Relaxed structures from a DFT study of an ordered alloy with Al on 1 of 6 Ga sites in GaN (P63mc); wurtzite structure, neutral Ga5AlN6 cell of symmetry P31m, in shear on (10-10) along [-12-10]

They can include metastable forms, forms that only their symmetry keeps from distorting, and reference structures, such as a clean host or a free molecule. Many lattices were held, and may come from another functional.

The crystal with its guest (Ga5AlN6), relaxed in r2SCAN with the lattice free:
{"group": "P31m", "cell": {"a": 5.495, "c": 5.16}, "sites": [["Al", "1a", 0, 0, 0.0005], ["Ga", "2b", "1/3", "2/3", 0.0004], ["Ga", "3c", 0, 0.331, 0.4997], ["N", "1a", 0, 0, 0.6341], ["N", "2b", "1/3", "2/3", 0.6214], ["N", "3c", 0, 0.3247, 0.1203]]}

The crystal with its guest (1 Al, 5 Ga and 6 N atoms), relaxed in r2SCAN with its shear strain held at 1.4% and its other strains free:
12
Lattice="0.0003 5.1603 0 -4.7191 0 2.7478 0.0769 0 5.4956" pbc="T T T"
N -1.565 1.954 0.915
Ga -1.57 5.158 0.915
Ga -3.148 2.582 1.845
N -3.153 4.54 1.88
N -3.113 1.888 3.663
Al -3.119 5.158 3.664
Ga -4.685 2.582 4.573
Ga -1.535 2.582 4.574
N -4.66 4.539 4.556
N -1.57 4.54 4.556
N -4.66 1.954 6.411
Ga -4.665 5.158 6.412

The crystal with its guest (1 Al, 5 Ga and 6 N atoms), relaxed in r2SCAN with its shear strain held at 3.5% and its other strains free:
12
Lattice="0.0009 5.1593 0 -4.6572 -0.0001 2.7499 0.1923 -0.0003 5.4997" pbc="T T T"
N -1.533 1.953 0.914
Ga -1.546 5.157 0.915
Ga -3.11 2.581 1.846
N -3.121 4.539 1.883
N -3.021 1.888 3.664
Al -3.036 5.156 3.666
Ga -4.588 2.581 4.577
Ga -1.44 2.581 4.578
N -4.57 4.538 4.562
N -1.484 4.539 4.562
N -4.51 1.953 6.415
Ga -4.522 5.157 6.417

The crystal with its guest (1 Al, 5 Ga and 6 N atoms), relaxed in r2SCAN with its shear strain held at 7% and its other strains free:
12
Lattice="0.0021 5.1562 0 -4.5476 -0.0006 2.757 0.3846 -0.0012 5.514" pbc="T T T"
N -1.477 1.952 0.909
Ga -1.503 5.154 0.917
Ga 0.128 2.579 1.833
Ga -3.041 2.579 1.851
N -3.064 4.536 1.895
N -2.865 1.886 3.666
Al -2.894 5.152 3.676
Ga -1.281 2.579 4.59
N -4.415 4.534 4.58
N -1.337 4.536 4.581
N -4.252 1.951 6.425
Ga -4.277 5.153 6.433

The crystal with its guest (1 Al, 5 Ga and 6 N atoms), relaxed in r2SCAN with its shear strain held at 10.5% and its other strains free:
12
Lattice="0.0035 5.1508 0 -4.4296 -0.0011 2.7685 0.5769 -0.0022 5.5369" pbc="T T T"
N -1.418 1.951 0.901
Ga -1.457 5.149 0.919
Ga 0.188 2.575 1.842
N 0.179 4.529 1.841
Ga -2.966 2.576 1.861
N -3.001 4.532 1.912
N -2.702 1.883 3.671
Al -2.747 5.146 3.689
Ga -1.119 2.575 4.61
N -1.188 4.532 4.611
N -3.985 1.948 6.441
Ga -4.024 5.146 6.46

The crystal with its guest (1 Al, 5 Ga and 6 N atoms), relaxed in r2SCAN with its shear strain held at 14% and its other strains free:
12
Lattice="0.0046 5.1427 0 -4.3031 -0.0018 2.7833 0.7692 -0.0036 5.5665" pbc="T T T"
N -1.356 1.948 0.892
Ga -1.408 5.14 0.919
Ga -2.887 2.571 1.873
Ga 0.248 2.57 1.856
N -2.933 4.525 1.935
N 0.224 4.521 1.865
N -2.535 1.879 3.677
Al -2.594 5.135 3.707
Ga -0.953 2.569 4.639
N -1.036 4.524 4.65
N -3.711 1.944 6.463
Ga -3.763 5.136 6.491

The crystal with its guest (1 Al, 5 Ga and 6 N atoms), relaxed in r2SCAN with its shear strain held at 17.5% and its other strains free:
12
Lattice="0.0065 5.1317 0 -4.1746 -0.0027 2.7986 0.9615 -0.0054 5.5973" pbc="T T T"
N -1.293 1.944 0.879
Ga -1.36 5.128 0.92
Ga -2.804 2.564 1.888
Ga 0.307 2.562 1.868
N 0.269 4.511 1.891
N -2.865 4.516 1.962
N -2.364 1.874 3.681
Al -2.438 5.122 3.725
Ga -0.786 2.562 4.668
N -0.883 4.514 4.692
N -3.432 1.939 6.482
Ga -3.498 5.122 6.524

The crystal with its guest (1 Al, 5 Ga and 6 N atoms), relaxed in r2SCAN with its shear strain held at 21% and its other strains free:
12
Lattice="0.0081 5.1178 0 -4.0397 -0.0032 2.8168 1.1539 -0.0064 5.6336" pbc="T T T"
N -1.229 1.941 0.865
Ga -1.309 5.114 0.921
Ga -2.718 2.556 1.905
Ga 0.367 2.553 1.884
N 0.314 4.498 1.922
N -2.791 4.505 1.992
N -2.19 1.867 3.687
Al -2.278 5.103 3.746
Ga -0.618 2.554 4.702
N -0.726 4.504 4.742
N -3.148 1.935 6.507
Ga -3.228 5.108 6.562

The crystal with its guest (1 Al, 5 Ga and 6 N atoms), relaxed in r2SCAN with its shear strain held at 24.5% and its other strains free:
12
Lattice="0.0074 5.1024 0 -3.9006 -0.0045 2.8335 1.3462 -0.009 5.6669" pbc="T T T"
N -1.165 1.938 0.851
Ga -1.257 5.099 0.921
Ga -2.633 2.547 1.921
Ga 0.426 2.543 1.902
N -2.717 4.493 2.022
N 0.358 4.485 1.953
N -2.015 1.861 3.688
Al -2.116 5.084 3.763
Ga -0.449 2.541 4.736
N -0.571 4.489 4.792
N -2.863 1.926 6.525
Ga -2.956 5.088 6.595

The crystal with its guest (1 Al, 5 Ga and 6 N atoms), relaxed in r2SCAN with its shear strain held at 31.5% and its other strains free:
12
Lattice="0.0103 5.0598 0 -3.6155 -0.0034 2.8592 1.7308 -0.0069 5.7184" pbc="T T T"
Ga 0.53 2.516 1.941
Ga -2.464 2.519 1.962
N 0.45 4.454 2.012
N -2.555 4.462 2.078
N -1.663 1.851 3.683
Al -1.772 5.033 3.775
Ga -0.121 2.516 4.803
N -0.25 4.46 4.875
N -2.285 1.921 6.545
N 0.696 1.922 6.536
Ga -2.385 5.044 6.632
Ga 0.595 5.045 6.622

The crystal with its guest (1 Al, 5 Ga and 6 N atoms), relaxed in r2SCAN with its shear strain held at 28% and its other strains free:
12
Lattice="0.0095 5.0824 0 -3.7603 -0.0043 2.8482 1.5385 -0.0086 5.6964" pbc="T T T"
N -1.098 1.932 0.835
Ga -1.199 5.076 0.916
Ga -2.547 2.534 1.939
Ga 0.481 2.53 1.921
N 0.405 4.47 1.984
N -2.638 4.478 2.051
N -1.839 1.856 3.687
Al -1.947 5.06 3.773
Ga -0.283 2.53 4.772
N -0.412 4.475 4.837
N -2.575 1.923 6.539
Ga -2.675 5.067 6.62

The crystal with its guest (Ga5AlN6), relaxed in PBEsol with the lattice free:
{"group": "P31m", "cell": {"a": 5.494, "c": 5.161}, "sites": [["Al", "1a", 0, 0, 0.0006], ["Ga", "2b", "1/3", "2/3", 0.0003], ["Ga", "3c", 0, 0.3313, 0.4996], ["N", "1a", 0, 0, 0.6331], ["N", "2b", "1/3", "2/3", 0.6216], ["N", "3c", 0, 0.3256, 0.1205]]}

The crystal with its guest (1 Al, 5 Ga and 6 N atoms), relaxed in PBEsol with its shear strain held at 1.4% and its other strains free:
12
Lattice="0.0005 5.1613 0 -4.7184 0 2.7479 0.0769 0 5.4958" pbc="T T T"
N -1.565 1.953 0.915
Ga -1.57 5.16 0.916
Ga -3.148 2.583 1.843
N -3.152 4.539 1.875
N -3.112 1.894 3.663
Al -3.118 5.158 3.664
Ga -4.685 2.582 4.575
Ga -1.533 2.583 4.574
N -4.663 4.539 4.559
N -1.566 4.54 4.559
N -4.659 1.953 6.412
Ga -4.664 5.16 6.412

The crystal with its guest (1 Al, 5 Ga and 6 N atoms), relaxed in PBEsol with its shear strain held at 3.5% and its other strains free:
12
Lattice="0.0012 5.1604 0 -4.657 -0.0002 2.7497 0.1923 -0.0004 5.4995" pbc="T T T"
N -1.532 1.953 0.914
Ga -1.545 5.159 0.916
Ga -3.11 2.582 1.844
N -3.121 4.538 1.878
N -3.021 1.893 3.664
Al -3.036 5.157 3.666
Ga -4.589 2.581 4.578
Ga -1.439 2.582 4.578
N -4.575 4.537 4.564
N -1.479 4.539 4.565
N -4.509 1.952 6.414
Ga -4.522 5.158 6.416

The crystal with its guest (1 Al, 5 Ga and 6 N atoms), relaxed in PBEsol with its shear strain held at 7% and its other strains free:
12
Lattice="0.0025 5.1573 0 -4.547 -0.0006 2.7571 0.3846 -0.0013 5.5143" pbc="T T T"
N -1.476 1.952 0.909
Ga -1.502 5.155 0.917
Ga 0.128 2.579 1.834
N 0.128 4.534 1.825
Ga -3.041 2.58 1.851
N -3.065 4.536 1.889
N -2.863 1.891 3.667
Al -2.893 5.153 3.675
Ga -1.279 2.579 4.591
N -1.333 4.536 4.584
N -4.25 1.95 6.425
Ga -4.277 5.154 6.433

The crystal with its guest (1 Al, 5 Ga and 6 N atoms), relaxed in PBEsol with its shear strain held at 10.5% and its other strains free:
12
Lattice="0.0045 5.1523 0 -4.4278 -0.001 2.7681 0.5769 -0.0019 5.5362" pbc="T T T"
N -1.415 1.95 0.901
Ga -1.455 5.15 0.918
Ga 0.187 2.576 1.842
N 0.174 4.529 1.844
Ga -2.965 2.577 1.86
N -3.003 4.532 1.907
N -2.699 1.889 3.67
Al -2.744 5.147 3.688
Ga -1.116 2.577 4.611
N -1.183 4.532 4.614
N -3.982 1.948 6.44
Ga -4.022 5.149 6.458

The crystal with its guest (1 Al, 5 Ga and 6 N atoms), relaxed in PBEsol with its shear strain held at 14% and its other strains free:
12
Lattice="0.0055 5.1439 0 -4.3006 -0.002 2.7833 0.7692 -0.0041 5.5666" pbc="T T T"
N -1.354 1.947 0.891
Ga -1.406 5.142 0.921
Ga -2.885 2.573 1.872
Ga 0.247 2.57 1.854
N -2.935 4.525 1.932
N 0.22 4.52 1.869
N -2.53 1.884 3.675
Al -2.59 5.136 3.707
Ga -0.95 2.57 4.639
N -1.031 4.523 4.656
N -3.706 1.943 6.46
Ga -3.76 5.137 6.492

The crystal with its guest (1 Al, 5 Ga and 6 N atoms), relaxed in PBEsol with its shear strain held at 17.5% and its other strains free:
12
Lattice="0.0076 5.1342 0 -4.1696 -0.0031 2.7991 0.9615 -0.0062 5.5982" pbc="T T T"
N -1.29 1.944 0.878
Ga -1.355 5.131 0.921
Ga -2.802 2.568 1.886
Ga 0.306 2.563 1.868
N 0.266 4.51 1.897
N -2.864 4.518 1.959
N -2.358 1.88 3.679
Al -2.433 5.123 3.725
Ga -0.782 2.563 4.669
N -0.878 4.514 4.699
N -3.425 1.937 6.481
Ga -3.493 5.125 6.526

The crystal with its guest (1 Al, 5 Ga and 6 N atoms), relaxed in PBEsol with its shear strain held at 21% and its other strains free:
12
Lattice="0.0101 5.1205 0 -4.0347 -0.0042 2.8156 1.1538 -0.0083 5.6311" pbc="T T T"
N -1.223 1.94 0.864
Ga -1.304 5.117 0.923
Ga -2.716 2.558 1.901
Ga 0.367 2.554 1.884
N 0.31 4.499 1.925
N -2.793 4.506 1.988
N -2.183 1.873 3.681
Al -2.271 5.105 3.743
Ga -0.614 2.554 4.701
N -0.722 4.503 4.747
N -3.141 1.931 6.501
Ga -3.222 5.108 6.559

The crystal with its guest (1 Al, 5 Ga and 6 N atoms), relaxed in PBEsol with its shear strain held at 24.5% and its other strains free:
12
Lattice="0.0113 5.1037 0 -3.8959 -0.005 2.8319 1.3461 -0.0099 5.6639" pbc="T T T"
N -1.158 1.936 0.849
Ga -1.249 5.1 0.921
Ga -2.63 2.547 1.919
Ga 0.425 2.543 1.901
N -2.717 4.493 2.018
N 0.356 4.484 1.958
N -2.006 1.866 3.683
Al -2.106 5.083 3.758
Ga -0.446 2.543 4.735
N -0.565 4.489 4.796
N -2.855 1.925 6.518
Ga -2.945 5.089 6.592

The crystal with its guest (1 Al, 5 Ga and 6 N atoms), relaxed in PBEsol with its shear strain held at 31.5% and its other strains free:
12
Lattice="0.0102 5.062 0 -3.6101 -0.0055 2.8585 1.7307 -0.0111 5.7171" pbc="T T T"
Ga -1.132 5.054 0.904
Ga 0.528 2.514 1.942
Ga -2.463 2.521 1.961
N 0.443 4.452 2.017
N -2.56 4.462 2.075
N -1.654 1.853 3.679
Al -1.764 5.03 3.771
Ga -0.119 2.516 4.804
N -0.247 4.458 4.882
N -2.278 1.916 6.54
N 0.7 1.916 6.533
Ga -2.378 5.042 6.629

The crystal with its guest (1 Al, 5 Ga and 6 N atoms), relaxed in PBEsol with its shear strain held at 29.75% and its other strains free:
12
Lattice="0.0129 5.073 0 -3.6828 -0.0049 2.8535 1.6346 -0.0098 5.707" pbc="T T T"
N -1.06 1.929 0.825
Ga -1.161 5.067 0.91
Ga -2.503 2.528 1.949
Ga 0.506 2.523 1.931
N 0.424 4.461 2.004
N -2.599 4.47 2.061
N -1.742 1.856 3.681
Al -1.85 5.045 3.771
Ga -0.199 2.524 4.788
N -0.326 4.467 4.863
N -2.422 1.919 6.538
Ga -2.521 5.056 6.626

The crystal with its guest (1 Al, 5 Ga and 6 N atoms), relaxed in PBEsol with its shear strain held at 28% and its other strains free:
12
Lattice="0.0121 5.084 0 -3.7541 -0.0053 2.8468 1.5384 -0.0106 5.6935" pbc="T T T"
N -1.092 1.931 0.832
Ga -1.192 5.078 0.915
Ga -2.545 2.535 1.939
Ga 0.479 2.53 1.921
N -2.639 4.478 2.048
N 0.4 4.469 1.989
N -1.83 1.859 3.682
Al -1.936 5.058 3.769
Ga -0.281 2.53 4.77
N -0.407 4.474 4.842
N -2.566 1.92 6.533
Ga -2.664 5.067 6.616

The crystal with its guest (Ga5AlN6), relaxed in RPBE with the lattice free:
{"group": "P31m", "cell": {"a": 5.59, "c": 5.25}, "sites": [["Al", "1a", 0, 0, 0.0004], ["Ga", "2b", "1/3", "2/3", 0.0005], ["Ga", "3c", 0, 0.3309, 0.4998], ["N", "1a", 0, 0, 0.6348], ["N", "2b", "1/3", "2/3", 0.6212], ["N", "3c", 0, 0.3238, 0.12]]}

The crystal with its guest (1 Al, 5 Ga and 6 N atoms), relaxed in RPBE with its shear strain held at 1.4% and its other strains free:
12
Lattice="0.0003 5.2496 0 -4.801 0 2.7953 0.0783 0 5.5906" pbc="T T T"
N -1.592 1.988 0.931
Ga -1.598 5.247 0.931
Ga -3.202 2.626 1.877
N -3.207 4.62 1.917
N -3.167 1.917 3.727
Al -3.173 5.247 3.727
N -4.736 4.619 4.633
N -1.602 4.62 4.633
Ga -4.765 2.626 4.652
Ga -1.562 2.626 4.652
N -4.741 1.988 6.522
Ga -4.747 5.247 6.523

The crystal with its guest (1 Al, 5 Ga and 6 N atoms), relaxed in RPBE with its shear strain held at 3.5% and its other strains free:
12
Lattice="0.0009 5.2489 0 -4.7382 -0.0001 2.7974 0.1956 -0.0003 5.5949" pbc="T T T"
N -1.56 1.988 0.93
Ga -1.574 5.247 0.932
Ga -3.163 2.626 1.879
N -3.175 4.619 1.92
N -3.074 1.916 3.728
Al -3.09 5.246 3.73
N -4.645 4.618 4.638
N -1.514 4.619 4.638
Ga -4.665 2.625 4.656
Ga -1.465 2.625 4.656
N -4.588 1.988 6.525
Ga -4.602 5.246 6.528

The crystal with its guest (1 Al, 5 Ga and 6 N atoms), relaxed in RPBE with its shear strain held at 7% and its other strains free:
12
Lattice="0.0017 5.2458 0 -4.6266 -0.0006 2.8051 0.3913 -0.0011 5.6101" pbc="T T T"
N -1.503 1.987 0.926
Ga -1.532 5.243 0.932
Ga -3.092 2.624 1.885
N -3.117 4.616 1.932
N -2.915 1.915 3.731
Al -2.947 5.243 3.739
Ga -4.493 2.623 4.669
Ga -1.302 2.623 4.67
N -4.487 4.614 4.657
N -1.365 4.616 4.658
N -4.326 1.986 6.537
Ga -4.355 5.242 6.545

The crystal with its guest (1 Al, 5 Ga and 6 N atoms), relaxed in RPBE with its shear strain held at 10.5% and its other strains free:
12
Lattice="0.0031 5.2416 0 -4.5072 -0.0013 2.8168 0.5869 -0.0027 5.6336" pbc="T T T"
N -1.444 1.985 0.917
Ga -1.486 5.24 0.935
Ga -3.015 2.621 1.894
Ga 0.195 2.62 1.874
N 0.187 4.609 1.871
N -3.052 4.612 1.951
N -2.751 1.912 3.736
Al -2.798 5.237 3.754
Ga -1.136 2.621 4.69
N -1.213 4.613 4.688
N -4.057 1.982 6.554
Ga -4.099 5.237 6.572

The crystal with its guest (1 Al, 5 Ga and 6 N atoms), relaxed in RPBE with its shear strain held at 14% and its other strains free:
12
Lattice="0.0049 5.2347 0 -4.3812 -0.0018 2.831 0.7826 -0.0037 5.6621" pbc="T T T"
N -1.381 1.983 0.908
Ga -1.439 5.233 0.937
Ga -2.934 2.617 1.905
Ga 0.258 2.616 1.885
N 0.233 4.602 1.894
N -2.985 4.606 1.973
N -2.581 1.907 3.741
Al -2.645 5.228 3.772
Ga -0.967 2.616 4.716
N -1.059 4.606 4.726
N -3.779 1.979 6.574
Ga -3.837 5.229 6.604

The crystal with its guest (1 Al, 5 Ga and 6 N atoms), relaxed in RPBE with its shear strain held at 17.5% and its other strains free:
12
Lattice="0.0069 5.2253 0 -4.2512 -0.0024 2.8469 0.9782 -0.0049 5.6938" pbc="T T T"
Ga -1.398 -0.001 0.938
N -1.317 1.98 0.897
Ga -2.851 2.612 1.919
Ga 0.321 2.611 1.898
N 0.279 4.593 1.919
N -2.914 4.598 1.999
N -2.409 1.902 3.747
Al -2.488 5.216 3.79
Ga -0.796 2.611 4.746
N -0.903 4.597 4.768
N -3.498 1.974 6.596
Ga -3.57 5.219 6.638

The crystal with its guest (1 Al, 5 Ga and 6 N atoms), relaxed in RPBE with its shear strain held at 21% and its other strains free:
12
Lattice="0.0083 5.2143 0 -4.1126 -0.0034 2.8656 1.1739 -0.0068 5.7312" pbc="T T T"
Ga -1.347 0 0.941
N -1.252 1.976 0.884
Ga -2.762 2.606 1.935
Ga 0.383 2.604 1.913
N -2.838 4.588 2.03
N 0.327 4.582 1.952
N -2.232 1.896 3.751
Al -2.325 5.202 3.812
Ga -0.623 2.603 4.781
N -0.744 4.586 4.82
N -3.209 1.969 6.619
Ga -3.304 -0.008 6.679

The crystal with its guest (1 Al, 5 Ga and 6 N atoms), relaxed in RPBE with its shear strain held at 24.5% and its other strains free:
12
Lattice="0.009 5.201 0 -3.9756 -0.0042 2.8821 1.3695 -0.0083 5.7642" pbc="T T T"
Ga -1.294 0 0.942
N -1.188 1.971 0.87
Ga 0.442 2.596 1.929
Ga -2.676 2.599 1.952
N 0.374 4.569 1.982
N -2.764 4.578 2.057
N -2.056 1.889 3.755
Al -2.163 5.185 3.828
Ga -0.453 2.595 4.815
N -0.586 4.574 4.867
N -2.923 1.964 6.64
Ga -3.031 -0.009 6.712

The crystal with its guest (1 Al, 5 Ga and 6 N atoms), relaxed in RPBE with its shear strain held at 31.5% and its other strains free:
12
Lattice="0.01 5.164 0 -3.6909 -0.0041 2.9106 1.7608 -0.0083 5.8212" pbc="T T T"
Ga -1.169 5.162 0.93
Ga -2.506 2.577 1.991
Ga 0.552 2.572 1.968
N 0.465 4.54 2.042
N -2.602 4.549 2.117
N -1.705 1.877 3.753
Al -1.821 5.139 3.85
Ga -0.12 2.573 4.882
N -0.262 4.546 4.955
N -2.341 1.955 6.667
N 0.701 1.955 6.658
Ga -2.452 5.153 6.758

The crystal with its guest (1 Al, 5 Ga and 6 N atoms), relaxed in RPBE with its shear strain held at 28% and its other strains free:
12
Lattice="0.0099 5.1829 0 -3.8338 -0.0045 2.8983 1.5652 -0.009 5.7966" pbc="T T T"
Ga -1.239 -0.001 0.938
N -1.124 1.967 0.853
Ga 0.498 2.584 1.949
Ga -2.59 2.588 1.971
N 0.419 4.554 2.013
N -2.683 4.563 2.09
N -1.88 1.883 3.756
Al -1.993 5.163 3.844
Ga -0.285 2.584 4.849
N -0.424 4.56 4.915
N -2.632 1.958 6.658
Ga -2.738 5.172 6.741
